Relaxed crystal structures

PbTe (Fm-3m), relaxed in rev-vdW-DF2:
{"group": "Fm-3m", "cell": {"a": 6.518}, "sites": [["Pb", "4a", 0, 0, 0], ["Te", "4b", 0.5, 0.5, 0.5]]}

Ge2Te3 (P-31m), relaxed in rev-vdW-DF2:
{"group": "P-31m", "cell": {"a": 7.14, "c": 7.311}, "sites": [["Ge", "4h", "1/3", "2/3", 0.1705], ["Te", "6k", 0.3033, 0, 0.2926]]}

GeTe2 (I-42d), relaxed in rev-vdW-DF2:
{"group": "I-42d", "cell": {"a": 5.908, "c": 11.292}, "sites": [["Ge", "4a", 0, 0, 0], ["Te", "8d", 0.2825, 0.25, 0.125]]}

MgTe2 (P-3m1), no spin, relaxed in rev-vdW-DF2:
{"group": "P-3m1", "cell": {"a": 4.376, "c": 5.249}, "sites": [["Mg", "1a", 0, 0, 0], ["Te", "2d", "1/3", "2/3", 0.2793]]}

Sn2Te5 (R3m), relaxed in rev-vdW-DF2:
{"group": "R3m", "cell": {"a": 4.405, "c": 40.596}, "sites": [["Te", "3a", 0, 0, 0], ["Te", "3a", 0, 0, 0.7097], ["Te", "3a", 0, 0, 0.4234], ["Sn", "3a", 0, 0, 0.139], ["Te", "3a", 0, 0, 0.8485], ["Sn", "3a", 0, 0, 0.5681], ["Te", "3a", 0, 0, 0.2759]]}
